Relaxed point defects in ScNbO4 (P2/c)

Each is one defect in a periodic cell, named by the atoms that it adds and removes. Nearby atoms may have rearranged, and its site needn't be the most stable one. Unless it was free, the lattice is the bulk crystal's, which may come from another functional.

Sc in place of one O atom (Nb16O63Sc17, charge +3), loosely relaxed in r2SCAN:
96
Lattice="9.6426 -5.6885 -0.0158 -9.6426 -5.6885 0.0158 0.1735 -5.6885 -10.1837" pbc="T T T"
O -3.277 -9.022 -9.978
O -3.32 -14.795 -9.851
O 1.507 -9.24 -9.924
O 1.25 -12.075 -9.753
O 6.16 -11.979 -9.787
O -3.499 -11.921 -9.687
O 1.321 -6.414 -9.63
Nb 2.577 -13.142 -8.966
Nb -2.25 -7.479 -8.961
Sc -0.204 -15.958 -8.915
Nb -2.284 -13.148 -8.871
Sc -7.075 -10.707 -8.892
Sc 0.105 -10.404 -8.92
Sc 5.015 -10.405 -8.914
Nb 2.56 -7.9 -8.915
Sc -4.339 -10.171 -8.828
O -5.872 -12.118 -8.174
O 3.9 -12.072 -8.108
O -1.018 -11.989 -8.06
O -1.037 -6.266 -8.095
O -6.032 -9.211 -7.976
O -1.203 -9.126 -7.967
O -1.249 -14.715 -7.857
O 3.612 -9.239 -7.917
O -3.41 -8.043 -7.435
O 1.499 -13.614 -7.339
O 1.431 -8.019 -7.286
O 6.223 -7.957 -7.341
O 1.262 -4.917 -7.306
O 1.258 -10.784 -7.19
O 6.095 -10.782 -7.175
O -3.507 -10.788 -7.106
Sc 0.111 -12.438 -6.352
Sc -4.669 -6.757 -6.372
Sc 0.101 -6.703 -6.407
Sc 4.896 -6.716 -6.413
Nb 2.455 -9.661 -6.258
Nb -2.228 -9.574 -6.338
Nb 7.28 -9.57 -6.306
Nb -7.178 -9.435 -6.187
O -5.914 -10.722 -5.595
O -1.04 -5.043 -5.576
O 3.782 -10.786 -5.529
O -1.014 -10.746 -5.506
O 3.518 -7.919 -5.457
O -6.099 -7.901 -5.378
O -1.249 -7.908 -5.435
O 8.358 -7.908 -5.423
O -3.398 -9.07 -4.797
O 6.224 -9.078 -4.752
O 1.438 -9.135 -4.687
O -8.305 -9.043 -4.707
O 1.22 -6.261 -4.71
O 5.998 -6.292 -4.665
O 1.233 -11.956 -4.621
O -3.601 -6.289 -4.625
Sc -4.74 -10.323 -3.887
Nb 2.491 -7.392 -3.881
Sc 4.929 -10.353 -3.834
Nb -2.358 -7.468 -3.813
Nb 7.303 -7.393 -3.84
Sc 0.026 -4.68 -3.826
Sc 0.039 -10.33 -3.746
Nb -7.17 -7.376 -3.725
O -1.052 -11.979 -2.977
O -1.098 -6.294 -3.017
O 3.704 -6.231 -3.023
O -6.115 -9.101 -2.934
O 3.681 -8.977 -2.92
O -5.939 -6.204 -2.888
O -1.269 -3.402 -2.909
O -1.303 -9.072 -2.837
O -3.448 -7.89 -2.19
O 1.401 -7.941 -2.242
O 6.263 -7.898 -2.247
O 1.422 -2.23 -2.191
O 1.173 -5.097 -2.125
O -3.648 -5.039 -2.065
O 5.969 -5.033 -2.146
O 1.185 -10.716 -2.016
Nb 2.518 -9.484 -1.463
Nb 2.495 -3.97 -1.393
Nb -2.319 -3.887 -1.352
Nb -2.453 -9.562 -1.285
Sc -0.018 -6.767 -1.286
Sc 4.864 -6.728 -1.331
Sc -4.788 -6.674 -1.193
Sc 0.052 -1.018 -1.229
O -1.181 -10.776 -0.501
O -1.14 -5.095 -0.477
O 3.696 -5.083 -0.461
O 3.447 -7.891 -0.391
O 3.507 -2.312 -0.361
O -5.961 -4.923 -0.319
O -1.266 -2.277 -0.305
O -1.288 -8.015 -0.218

Sc in place of one O atom (Nb16O63Sc17, charge +5), loosely relaxed in r2SCAN:
96
Lattice="9.6426 -5.6885 -0.0158 -9.6426 -5.6885 0.0158 0.1735 -5.6885 -10.1837" pbc="T T T"
O -3.348 -9.015 -10.024
O -3.297 -14.755 -9.886
O 1.48 -9.231 -9.939
O 1.261 -12.068 -9.738
O 6.129 -11.966 -9.747
O -3.489 -11.896 -9.672
O 1.272 -6.386 -9.623
Nb -2.323 -7.548 -8.969
Nb -2.237 -13.131 -8.906
Sc -7.05 -10.77 -8.924
Sc 0.091 -10.406 -8.898
Sc 5.064 -10.298 -8.907
Nb 2.506 -7.946 -8.904
Nb 2.618 -12.982 -8.811
Sc 9.329 -10.512 -8.794
Sc -4.341 -10.152 -8.791
O -5.9 -12.089 -8.175
O 3.904 -11.915 -8.062
O -6.129 -9.161 -8.055
O -1 -11.992 -8.039
O -1.269 -9.174 -7.972
O -1.12 -6.404 -7.985
O -1.236 -14.735 -7.9
O 3.618 -9.191 -7.893
O -3.511 -8.133 -7.473
O 1.479 -13.587 -7.367
O 6.237 -7.974 -7.385
O 1.264 -4.899 -7.355
O 1.39 -8.04 -7.299
O 1.296 -10.791 -7.195
O 6.116 -10.775 -7.177
O -3.523 -10.825 -7.093
Sc -4.615 -6.759 -6.355
Sc 4.917 -6.75 -6.434
Sc 0.105 -12.419 -6.314
Nb -2.248 -9.618 -6.315
Nb 7.295 -9.539 -6.318
Sc 0.076 -6.773 -6.332
Nb 2.476 -9.67 -6.23
Nb -7.178 -9.46 -6.189
O -5.916 -10.72 -5.595
O -1.026 -5.033 -5.603
O -1.005 -10.758 -5.486
O 3.802 -10.796 -5.523
O 3.494 -7.895 -5.489
O -1.26 -7.958 -5.421
O -6.106 -7.896 -5.425
O 8.365 -7.904 -5.41
O -3.411 -9.078 -4.792
O 6.227 -9.058 -4.766
O 1.436 -9.097 -4.687
O -8.304 -9.011 -4.735
O -3.562 -6.32 -4.651
O 6 -6.292 -4.673
O 1.235 -6.187 -4.731
O 1.26 -11.921 -4.6
Sc 5.03 -10.42 -3.876
Sc -4.723 -10.34 -3.877
Nb 2.481 -7.334 -3.931
Nb -2.338 -7.493 -3.782
Nb 7.294 -7.38 -3.825
Sc 0.014 -4.632 -3.845
Sc 0.058 -10.328 -3.739
Nb -7.137 -7.366 -3.739
O 3.733 -9.022 -3.067
O -1.045 -11.963 -2.963
O -1.07 -6.292 -3.045
O 3.725 -6.26 -3.004
O -6.098 -9.097 -2.941
O -5.943 -6.172 -2.867
O -1.281 -3.383 -2.901
O -1.287 -9.08 -2.838
O 1.477 -7.942 -2.261
O -3.446 -7.91 -2.197
O 6.234 -7.889 -2.242
O 1.442 -2.211 -2.207
O -3.624 -5.067 -2.072
O 1.187 -5.07 -2.147
O 5.976 -5.057 -2.111
O 1.207 -10.637 -1.938
Nb 2.676 -9.486 -1.643
Nb 2.517 -3.956 -1.407
Nb -2.32 -3.892 -1.355
Nb -2.415 -9.57 -1.284
Sc 0.017 -6.712 -1.311
Sc 4.865 -6.695 -1.298
Sc -4.776 -6.691 -1.169
Sc 0.042 -1.039 -1.237
O -1.159 -10.772 -0.458
O -1.13 -5.084 -0.477
O 3.681 -5.098 -0.431
O -1.268 -7.968 -0.273
O 3.197 -8.033 -0.309
O -5.957 -4.915 -0.344
O -1.297 -2.274 -0.294
O 3.493 -2.316 -0.338

Sc in place of one O atom (Nb16O63Sc17, charge -1, atomic moments summing to 1.8 μB), loosely relaxed in r2SCAN:
96
Lattice="9.6426 -5.6885 -0.0158 -9.6426 -5.6885 0.0158 0.1735 -5.6885 -10.1837" pbc="T T T"
O -3.277 -9.048 -9.975
O 1.5 -9.216 -9.916
O 6.164 -11.985 -9.763
O 6.305 -9.116 -9.837
O -3.465 -11.959 -9.698
O 1.227 -12.025 -9.706
O 1.213 -6.323 -9.706
Nb 2.529 -13.156 -8.953
Sc -7.062 -10.655 -8.997
Nb -2.261 -7.519 -8.96
Sc -0.193 -16.123 -8.874
Sc 4.978 -10.406 -8.898
Sc 0.168 -10.344 -8.861
Sc -4.376 -10.239 -8.85
Nb 2.551 -7.725 -8.91
Nb -2.271 -13.156 -8.842
O 3.919 -12.079 -8.136
O -5.778 -12.003 -8.14
O -0.989 -12.008 -8.056
O -5.993 -9.16 -8.058
O -1.226 -9.149 -7.968
O -1.07 -6.355 -8.027
O -1.253 -14.778 -7.9
O 3.638 -9.211 -7.932
O -3.41 -8.053 -7.405
O 1.224 -5.004 -7.353
O 1.479 -13.626 -7.347
O 1.403 -8.023 -7.328
O 6.25 -7.963 -7.31
O 1.275 -10.761 -7.152
O 6.094 -10.784 -7.169
O -3.475 -10.808 -7.11
Sc -4.698 -6.792 -6.391
Sc 4.869 -6.733 -6.397
Sc 0.152 -12.409 -6.341
Nb -2.255 -9.574 -6.319
Nb 2.554 -9.593 -6.292
Nb 7.306 -9.596 -6.318
Nb -7.116 -9.503 -6.251
Sc 0.198 -6.704 -6.32
O 3.797 -10.816 -5.561
O -5.838 -10.742 -5.593
O -1.021 -5.048 -5.57
O -1.014 -10.749 -5.522
O 3.516 -7.942 -5.508
O -1.274 -13.591 -5.444
O -6.072 -7.916 -5.359
O -1.237 -7.931 -5.405
O -3.412 -9.111 -4.775
O 1.448 -9.163 -4.707
O 6.257 -9.117 -4.748
O -8.306 -9.026 -4.705
O -3.576 -6.341 -4.68
O 1.242 -6.306 -4.659
O 1.216 -11.952 -4.602
O 6.013 -6.316 -4.647
Sc -4.785 -10.352 -3.86
Nb 7.321 -7.424 -3.863
Sc 0.141 -4.736 -3.857
Sc 4.943 -10.426 -3.849
Sc 0.054 -10.304 -3.766
Nb -2.349 -7.478 -3.789
Nb -7.185 -7.436 -3.771
Nb 2.529 -7.603 -3.681
O -1.066 -11.97 -3.016
O 3.771 -9.102 -2.977
O -5.894 -6.301 -2.958
O -1.15 -6.261 -2.99
O 3.726 -6.276 -3.001
O -6.137 -9.136 -2.912
O -1.353 -9.107 -2.859
O -1.239 -3.413 -2.927
O 1.116 -7.838 -2.266
O -3.466 -7.875 -2.18
O 6.284 -7.884 -2.239
O 1.413 -2.212 -2.185
O -3.601 -5.051 -2.088
O 1.156 -5.058 -2.069
O 5.958 -5.022 -2.13
O 1.155 -10.655 -2.039
Nb 2.387 -9.273 -1.455
Nb -2.307 -3.868 -1.375
Nb -2.481 -9.528 -1.266
Sc 4.881 -6.698 -1.322
Nb 2.463 -3.921 -1.328
Sc 0.054 -0.972 -1.28
Sc -0.079 -6.675 -1.22
Sc -4.853 -6.59 -1.182
O -1.218 -10.752 -0.507
O 3.717 -5.051 -0.464
O 3.426 -7.803 -0.431
O -1.149 -5.014 -0.408
O -5.885 -4.93 -0.363
O 3.492 -2.265 -0.364
O -1.281 -2.232 -0.327
O -1.347 -7.971 -0.248

Sc in place of one O atom (Nb16O63Sc17, charge -3, atomic moments summing to 1.9 μB), loosely relaxed in r2SCAN:
96
Lattice="9.6426 -5.6885 -0.0158 -9.6426 -5.6885 0.0158 0.1735 -5.6885 -10.1837" pbc="T T T"
O 1.495 -9.226 -9.928
O -3.237 -9.09 -9.946
O 6.187 -12.001 -9.812
O 6.288 -9.136 -9.825
O -3.465 -11.958 -9.702
O 1.223 -12.01 -9.681
O 1.214 -6.353 -9.68
Nb 2.444 -13.451 -9.135
Sc -0.151 -15.979 -8.96
Nb -2.241 -7.5 -8.967
Sc 4.906 -10.531 -8.896
Sc 0.16 -10.427 -8.947
Nb 2.574 -7.756 -8.932
Nb -2.302 -13.185 -8.844
Sc -7.08 -10.725 -8.85
Sc -4.387 -10.24 -8.833
O -5.717 -12.062 -8.121
O 3.895 -12.091 -8.13
O -1.031 -12.016 -8.055
O -1.054 -6.3 -8.091
O -5.98 -9.202 -8.009
O -1.176 -9.138 -7.971
O -1.273 -14.779 -7.867
O 3.633 -9.237 -7.941
O -3.373 -8.011 -7.408
O 1.447 -7.988 -7.314
O 6.245 -7.949 -7.284
O 1.185 -5.008 -7.299
O 1.47 -13.625 -7.217
O 1.224 -10.759 -7.18
O 6.08 -10.786 -7.166
O -3.457 -10.765 -7.099
Nb 2.506 -9.65 -6.352
Sc -4.773 -6.777 -6.445
Sc 0.164 -6.67 -6.406
Sc 4.904 -6.669 -6.382
Sc 0.133 -12.402 -6.349
Nb 7.273 -9.605 -6.303
Nb -2.192 -9.538 -6.326
Nb -7.187 -9.406 -6.221
O -5.865 -10.713 -5.6
O 3.767 -10.792 -5.529
O -0.994 -10.709 -5.49
O 3.561 -7.942 -5.523
O -1.046 -5.048 -5.541
O -1.28 -13.596 -5.434
O -1.248 -7.871 -5.432
O -6.035 -7.918 -5.271
O -3.375 -9.074 -4.775
O 1.422 -9.129 -4.814
O 6.224 -9.104 -4.741
O 1.243 -6.313 -4.698
O 1.22 -11.948 -4.617
O -3.609 -6.289 -4.636
O 6.038 -6.278 -4.641
O 1.338 -3.366 -4.598
Sc -4.792 -10.274 -3.914
Nb 2.567 -7.513 -3.862
Nb 7.329 -7.411 -3.855
Sc 4.844 -10.337 -3.797
Nb -2.373 -7.434 -3.798
Sc 0.098 -4.757 -3.814
Sc 0.135 -10.257 -3.689
Nb -7.2 -7.413 -3.737
O 3.749 -6.232 -3.089
O -1.057 -11.968 -3.024
O 3.576 -9.023 -3.001
O -1.096 -6.316 -2.971
O -6.121 -9.109 -2.884
O -5.917 -6.265 -2.926
O -1.243 -3.43 -2.926
O -1.338 -9.077 -2.837
O 1.282 -7.948 -2.415
O 6.281 -7.898 -2.259
O -3.466 -7.841 -2.168
O 5.961 -4.975 -2.186
O 1.409 -2.23 -2.153
O 1.197 -5.133 -2.09
O -3.647 -5.01 -2.079
O 1.129 -10.71 -2.019
Sc 4.905 -6.661 -1.394
Nb -2.494 -9.512 -1.265
Nb -2.291 -3.892 -1.349
Nb 2.449 -3.938 -1.338
Sc 0.074 -0.938 -1.273
Nb 2.344 -9.252 -1.154
Sc 0.091 -6.857 -1.192
Sc -4.865 -6.577 -1.179
O -1.252 -10.768 -0.517
O 3.6 -7.787 -0.485
O -1.134 -5.102 -0.488
O 3.734 -5.039 -0.518
O 3.507 -2.273 -0.372
O -5.933 -4.971 -0.296
O -1.276 -2.266 -0.346
O -1.332 -8.02 -0.21

Sc in place of one O atom (Nb16O63Sc17, charge +2, atomic moments summing to 0.9 μB), loosely relaxed in r2SCAN:
96
Lattice="9.6426 -5.6885 -0.0158 -9.6426 -5.6885 0.0158 0.1735 -5.6885 -10.1837" pbc="T T T"
O -3.321 -14.802 -9.851
O 1.498 -9.238 -9.934
O -3.287 -9.068 -9.939
O 1.252 -12.09 -9.754
O 6.139 -11.994 -9.776
O -3.472 -11.945 -9.708
O 1.201 -6.334 -9.667
Nb 2.583 -13.159 -8.969
Nb -2.283 -7.499 -8.952
Sc -0.203 -16.047 -8.94
Nb -2.255 -13.161 -8.878
Sc -7.08 -10.746 -8.9
Sc 0.135 -10.39 -8.923
Sc 4.983 -10.386 -8.91
Nb 2.558 -7.777 -8.914
Sc -4.362 -10.255 -8.795
O 3.899 -12.076 -8.107
O -5.745 -12.031 -8.144
O -0.998 -12 -8.068
O -1.068 -6.295 -8.069
O -6.035 -9.206 -7.977
O -1.199 -9.135 -7.964
O -1.234 -14.751 -7.885
O 3.63 -9.228 -7.898
O -3.403 -8.035 -7.396
O 1.5 -13.614 -7.337
O 1.443 -7.982 -7.279
O 6.259 -7.954 -7.338
O 1.265 -4.931 -7.296
O 1.261 -10.776 -7.187
O 6.089 -10.774 -7.174
O -3.475 -10.797 -7.084
Sc -4.678 -6.749 -6.368
Sc 0.108 -6.704 -6.396
Sc 4.917 -6.726 -6.403
Sc 0.126 -12.429 -6.349
Nb -2.214 -9.566 -6.329
Nb 2.492 -9.641 -6.306
Nb 7.293 -9.572 -6.324
Nb -7.171 -9.447 -6.201
O -5.907 -10.72 -5.587
O -1.035 -5.041 -5.57
O 3.782 -10.784 -5.527
O -0.998 -10.742 -5.511
O -6.091 -7.907 -5.377
O -1.239 -7.908 -5.423
O 3.538 -7.915 -5.445
O 8.368 -7.909 -5.427
O -3.393 -9.075 -4.785
O 6.229 -9.082 -4.762
O 1.451 -9.127 -4.706
O -8.3 -9.046 -4.716
O 1.22 -6.255 -4.701
O 1.236 -11.964 -4.615
O -3.599 -6.289 -4.625
O 6.007 -6.285 -4.646
Sc -4.76 -10.311 -3.875
Nb 2.486 -7.403 -3.889
Sc 0.059 -10.318 -3.761
Sc 4.928 -10.347 -3.838
Nb -2.357 -7.468 -3.812
Nb 7.3 -7.404 -3.84
Sc 0.029 -4.668 -3.82
Nb -7.164 -7.392 -3.724
O -1.062 -11.971 -2.999
O -1.098 -6.292 -3.019
O 3.704 -6.242 -3.031
O -6.127 -9.098 -2.916
O 3.678 -8.983 -2.915
O -5.938 -6.206 -2.899
O -1.273 -3.404 -2.894
O -1.305 -9.075 -2.846
O -3.456 -7.886 -2.199
O 1.394 -7.946 -2.246
O 6.256 -7.899 -2.237
O 1.402 -2.228 -2.204
O 1.172 -5.095 -2.125
O -3.653 -5.038 -2.069
O 5.955 -5.026 -2.144
O 1.171 -10.712 -2.023
Nb 2.51 -9.491 -1.457
Nb -2.465 -9.553 -1.292
Sc -0.01 -6.759 -1.291
Sc 4.853 -6.714 -1.335
Nb -2.332 -3.89 -1.332
Nb 2.459 -3.949 -1.345
Sc -4.797 -6.677 -1.2
Sc 0.024 -1.031 -1.248
O -1.219 -10.788 -0.521
O -1.134 -5.092 -0.477
O 3.697 -5.076 -0.466
O 3.45 -7.889 -0.401
O 3.496 -2.281 -0.367
O -5.968 -4.939 -0.335
O -1.3 -2.278 -0.305
O -1.291 -8.011 -0.249

Sc in place of one O atom (Nb16O63Sc17, charge +4, atomic moments summing to 0.6 μB), loosely relaxed in r2SCAN:
96
Lattice="9.6426 -5.6885 -0.0158 -9.6426 -5.6885 0.0158 0.1735 -5.6885 -10.1837" pbc="T T T"
O -3.305 -9.015 -9.991
O -3.3 -14.779 -9.866
O 1.498 -9.24 -9.932
O 6.137 -11.974 -9.764
O 1.265 -12.072 -9.741
O -3.495 -11.914 -9.686
O 1.303 -6.417 -9.634
Nb -2.275 -7.496 -8.961
Sc -0.245 -16.025 -8.879
Nb -2.263 -13.139 -8.885
Nb 2.612 -13.061 -8.886
Sc -7.081 -10.738 -8.91
Sc 0.1 -10.398 -8.905
Sc 5.039 -10.345 -8.917
Nb 2.538 -7.918 -8.914
Sc -4.346 -10.169 -8.824
O -5.889 -12.104 -8.18
O -1.013 -11.983 -8.053
O 3.885 -11.984 -8.079
O -1.066 -6.292 -8.068
O -6.077 -9.186 -8.024
O -1.228 -9.132 -7.969
O -1.237 -14.71 -7.859
O 3.615 -9.218 -7.903
O -3.445 -8.063 -7.443
O 6.229 -7.958 -7.363
O 1.497 -13.598 -7.348
O 1.416 -8.029 -7.29
O 1.259 -4.911 -7.322
O 1.271 -10.785 -7.185
O 6.101 -10.772 -7.178
O -3.518 -10.794 -7.108
Sc -4.644 -6.749 -6.358
Sc 0.092 -6.716 -6.397
Sc 4.901 -6.724 -6.426
Sc 0.101 -12.43 -6.338
Nb -2.24 -9.587 -6.332
Nb 7.286 -9.557 -6.307
Nb 2.461 -9.662 -6.245
Nb -7.178 -9.444 -6.187
O -5.915 -10.719 -5.598
O -1.04 -5.039 -5.579
O 3.791 -10.786 -5.523
O -1.013 -10.748 -5.506
O 3.506 -7.903 -5.466
O -6.1 -7.899 -5.4
O -1.249 -7.921 -5.435
O 8.356 -7.904 -5.412
O -3.398 -9.076 -4.791
O 6.221 -9.071 -4.756
O 1.441 -9.121 -4.677
O -8.305 -9.035 -4.72
O 5.995 -6.294 -4.672
O 1.217 -6.231 -4.722
O 1.242 -11.952 -4.616
O -3.581 -6.304 -4.635
Sc 4.979 -10.394 -3.85
Sc -4.732 -10.337 -3.881
Nb 2.475 -7.366 -3.91
Sc 0.045 -10.34 -3.752
Nb -2.336 -7.482 -3.807
Nb 7.291 -7.389 -3.829
Sc 0.018 -4.659 -3.828
Nb -7.158 -7.379 -3.73
O -1.054 -11.975 -2.974
O 3.688 -9.022 -2.979
O -1.085 -6.295 -3.021
O 3.712 -6.259 -3.013
O -6.109 -9.108 -2.938
O -5.934 -6.205 -2.882
O -1.278 -3.394 -2.9
O -1.289 -9.076 -2.842
O -3.437 -7.901 -2.194
O 1.437 -7.942 -2.23
O 6.241 -7.899 -2.242
O 1.431 -2.23 -2.198
O -3.639 -5.054 -2.061
O 1.18 -5.094 -2.135
O 5.97 -5.048 -2.128
O 1.203 -10.702 -2.007
Nb 2.58 -9.487 -1.545
Nb 2.504 -3.971 -1.401
Nb -2.437 -9.569 -1.295
Sc -0.008 -6.743 -1.286
Sc 4.851 -6.729 -1.302
Nb -2.322 -3.889 -1.347
Sc -4.779 -6.694 -1.189
Sc 0.046 -1.032 -1.236
O -1.173 -10.782 -0.496
O -1.136 -5.092 -0.471
O 3.367 -7.944 -0.352
O 3.688 -5.094 -0.446
O -5.968 -4.916 -0.329
O -1.281 -2.276 -0.299
O 3.509 -2.326 -0.347
O -1.261 -8.012 -0.227

Sc in place of one O atom (Nb16O63Sc17, charge -2, atomic moments summing to 0.9 μB), loosely relaxed in r2SCAN:
96
Lattice="9.6426 -5.6885 -0.0158 -9.6426 -5.6885 0.0158 0.1735 -5.6885 -10.1837" pbc="T T T"
O -3.283 -9.065 -9.959
O 1.502 -9.204 -9.92
O 6.166 -11.984 -9.763
O 6.301 -9.113 -9.835
O -3.452 -11.961 -9.705
O 1.227 -12.029 -9.691
O 1.166 -6.311 -9.718
Nb 2.534 -13.184 -8.958
Sc -7.065 -10.653 -8.997
Nb -2.264 -7.526 -8.957
Sc 9.471 -10.468 -8.911
Sc 4.963 -10.4 -8.902
Sc 0.191 -10.334 -8.855
Nb 2.553 -7.645 -8.92
Nb -2.264 -13.159 -8.842
Sc -4.402 -10.268 -8.817
O 3.924 -12.078 -8.149
O -5.726 -11.964 -8.134
O -0.985 -12.008 -8.06
O -1.22 -9.151 -7.966
O -5.984 -9.137 -8.027
O -1.08 -6.363 -8.017
O -1.247 -14.789 -7.913
O 3.637 -9.197 -7.934
O -3.404 -8.051 -7.39
O 1.469 -13.633 -7.346
O 1.411 -8.011 -7.333
O 6.258 -7.962 -7.311
O 1.232 -5.023 -7.334
O 6.092 -10.782 -7.172
O -3.459 -10.817 -7.091
O 1.274 -10.76 -7.146
Sc -4.707 -6.79 -6.401
Sc 4.872 -6.734 -6.398
Sc 0.158 -12.401 -6.345
Nb -2.252 -9.567 -6.318
Nb 2.577 -9.576 -6.312
Nb 7.318 -9.599 -6.334
Sc 0.209 -6.709 -6.319
Nb -7.12 -9.505 -6.249
O 3.8 -10.817 -5.565
O -5.838 -10.744 -5.59
O -1.021 -5.052 -5.566
O -1.009 -10.747 -5.526
O 3.524 -7.943 -5.501
O -1.27 -13.593 -5.449
O -6.072 -7.914 -5.359
O -1.233 -7.93 -5.398
O -3.412 -9.116 -4.769
O 6.261 -9.125 -4.757
O 1.444 -9.155 -4.714
O -8.312 -9.031 -4.703
O -3.578 -6.348 -4.684
O 1.217 -11.96 -4.6
O 1.237 -6.309 -4.647
O 6.013 -6.323 -4.64
Sc -4.794 -10.355 -3.859
Sc 4.945 -10.426 -3.858
Nb 7.321 -7.437 -3.865
Sc 0.136 -4.74 -3.851
Sc 0.059 -10.3 -3.776
Nb -2.35 -7.48 -3.787
Nb -7.179 -7.442 -3.768
Nb 2.522 -7.62 -3.674
O -1.072 -11.974 -3.026
O 3.764 -9.119 -2.976
O -5.892 -6.302 -2.962
O -1.153 -6.263 -2.982
O 3.726 -6.287 -3.006
O -6.14 -9.136 -2.914
O -1.359 -9.112 -2.867
O -1.245 -3.418 -2.918
O 1.103 -7.842 -2.26
O -3.47 -7.871 -2.182
O 6.278 -7.887 -2.237
O 1.41 -2.211 -2.185
O 1.155 -10.661 -2.059
O -3.601 -5.054 -2.095
O 1.156 -5.062 -2.068
O 5.952 -5.017 -2.133
Nb 2.376 -9.278 -1.446
Nb -2.321 -3.869 -1.36
Nb -2.488 -9.522 -1.266
Sc 4.88 -6.689 -1.323
Nb 2.445 -3.909 -1.311
Sc 0.046 -0.971 -1.287
Sc -0.074 -6.668 -1.207
Sc -4.86 -6.58 -1.179
O -1.224 -10.749 -0.527
O 3.719 -5.046 -0.468
O -6.146 -7.947 -0.35
O 3.433 -7.795 -0.442
O -1.142 -5.007 -0.405
O -5.891 -4.93 -0.378
O -1.348 -7.968 -0.258
O -1.292 -2.231 -0.329

Sc in place of one O atom (Nb16O63Sc17, charge -4, atomic moments summing to 0.9 μB), loosely relaxed in r2SCAN:
96
Lattice="9.6426 -5.6885 -0.0158 -9.6426 -5.6885 0.0158 0.1735 -5.6885 -10.1837" pbc="T T T"
O 1.491 -9.221 -9.937
O -3.241 -9.104 -9.93
O 6.178 -12.005 -9.809
O 6.287 -9.138 -9.822
O -3.453 -11.963 -9.713
O 1.225 -12.015 -9.676
O 1.161 -6.323 -9.689
Nb 2.444 -13.47 -9.132
Sc -0.121 -15.99 -9
Nb -2.244 -7.497 -8.966
Sc 4.886 -10.518 -8.902
Sc 0.18 -10.421 -8.947
Nb 2.576 -7.692 -8.945
Nb -2.298 -13.188 -8.847
Sc -7.079 -10.747 -8.833
Sc -4.407 -10.263 -8.809
O 3.892 -12.082 -8.13
O -5.663 -12.03 -8.11
O -1.027 -12.017 -8.058
O -1.062 -6.298 -8.09
O -5.971 -9.184 -7.997
O -1.171 -9.137 -7.975
O -1.265 -14.793 -7.881
O 3.635 -9.225 -7.941
O -3.365 -8.003 -7.395
O 1.453 -7.974 -7.314
O 6.257 -7.945 -7.283
O 1.185 -4.999 -7.283
O 1.471 -13.613 -7.195
O 1.221 -10.754 -7.177
O 6.079 -10.78 -7.173
O -3.443 -10.764 -7.083
Sc -4.77 -6.765 -6.453
Nb 2.525 -9.634 -6.375
Sc 0.176 -6.666 -6.415
Sc 4.907 -6.668 -6.379
Sc 0.131 -12.385 -6.347
Nb 7.287 -9.605 -6.318
Nb -2.185 -9.527 -6.327
Nb -7.185 -9.392 -6.218
O -5.868 -10.709 -5.594
O 3.769 -10.79 -5.531
O -0.989 -10.703 -5.49
O 3.565 -7.94 -5.523
O -1.047 -5.051 -5.537
O -1.274 -13.597 -5.436
O -1.244 -7.866 -5.43
O -6.01 -7.917 -5.275
O -3.372 -9.078 -4.771
O 1.423 -9.131 -4.818
O 6.226 -9.109 -4.748
O 1.238 -6.318 -4.694
O 1.221 -11.956 -4.611
O -3.607 -6.29 -4.638
O 6.041 -6.282 -4.633
O 1.334 -3.38 -4.586
Sc -4.795 -10.277 -3.91
Nb 2.562 -7.524 -3.864
Nb 7.327 -7.425 -3.853
Sc 4.843 -10.342 -3.802
Nb -2.375 -7.438 -3.798
Sc 0.091 -4.77 -3.807
Sc 0.141 -10.257 -3.694
Nb -7.195 -7.432 -3.746
O 3.748 -6.242 -3.092
O -1.057 -11.976 -3.033
O 3.576 -9.03 -3.002
O -1.098 -6.323 -2.964
O -6.123 -9.114 -2.888
O -5.921 -6.266 -2.931
O -1.248 -3.439 -2.918
O -1.34 -9.082 -2.843
O 1.279 -7.957 -2.417
O 6.275 -7.901 -2.252
O -3.472 -7.841 -2.173
O 5.953 -4.977 -2.184
O 1.197 -5.143 -2.092
O -3.651 -5.013 -2.082
O 1.414 -2.226 -2.149
O 1.116 -10.706 -2.019
Sc 4.893 -6.657 -1.391
Nb -2.501 -9.508 -1.266
Nb -2.302 -3.898 -1.334
Nb 2.428 -3.929 -1.324
Sc 0.07 -0.944 -1.273
Sc 0.099 -6.862 -1.185
Sc -4.883 -6.573 -1.179
Nb 2.333 -9.261 -1.148
O -1.269 -10.777 -0.538
O 3.595 -7.794 -0.486
O -1.13 -5.104 -0.485
O 3.731 -5.043 -0.523
O -6.125 -7.965 -0.362
O -5.94 -4.976 -0.306
O -1.287 -2.268 -0.347
O -1.331 -8.026 -0.218
